Computed properties of Bi2PTe3 (Cm)

This crystal was derived from AsTe (P-3m1; itself a constructed crystal) by replacing 33.3% of the As by P in an ordered pattern, then replacing As by Bi.

How was it computed?
We optimised the atoms and lattice with plane-wave r2SCAN+D3(BJ) in our DFT code, keeping the symmetry. For comparison we relaxed it with rVV10 (our DFT code).

Computing times, on virtual CPUs of a shared Intel Xeon server
Method | k-points | One run
r2SCAN+D3(BJ) (our DFT code) | 8×5×8 | 6.6 min on 16 CPUs
r2SCAN+D3(BJ) (VASP) | 8×5×8 | not given
rVV10 (our DFT code) | 8×5×8 | 8 min on 16 CPUs
One run is the wall time to compute the 24-atom cell from scratch, at fixed geometry with those k-points, plus any analysis of its bands, orbitals and charges, which differs between methods.

The formation energy's elemental references include orthorhombic P. The density of states is a broadened average over interpolated bands, and can be 20% or more from the value at the Fermi level itself.

What does the calculation predict?
Property | Method and value
Formation energy (eV/atom) | r2SCAN+D3(BJ) gives −0.022, rVV10 gives −0.014
Volume per atom (Å³) | r2SCAN+D3(BJ) gives 31.96, rVV10 gives 33.28
Density of states within 0.4 eV of E_F (states/eV per atom) | r2SCAN+D3(BJ) gives 0.14, rVV10 gives 0.21

It has no band gap in r2SCAN+D3(BJ), and the states at the Fermi level are mainly P p, Te p and Bi p.

Where are the atoms?
The crystal is monoclinic (Cm). Its primitive cell in extended XYZ format, in Å:
24
Lattice="-4.2408 0 0 0 7.3856 -0.0104 2.1204 -3.6595 -24.4881" pbc="T T T"
P -2.12 3.864 -21.714
P -2.12 3.605 -2.926
P -2.12 1.19 -6.912
P 0 4.928 -12.677
Bi 0 0.037 -21.235
Bi 0 0.061 -3.336
Bi -2.12 -1.191 -17.625
Bi 0 2.529 -17.115
Bi 0 4.908 -7.239
Bi -2.12 -1.33 -11.338
Bi 0 2.56 -11.454
Bi -2.12 1.187 -13.12
Te -2.12 3.862 -15.471
Te 0 -0.057 -15.664
Te -2.12 3.385 -8.749
Te 0 0.197 -8.581
Te -2.12 -1.363 -23.037
Te 0 2.751 -23.01
Te 0 4.655 -1.688
Te -2.12 1.471 -1.558
Te -2.12 6.255 -5.276
Te 0 2.363 -5.29
Te 0 -2.545 -19.583
Te -2.12 1.39 -19.385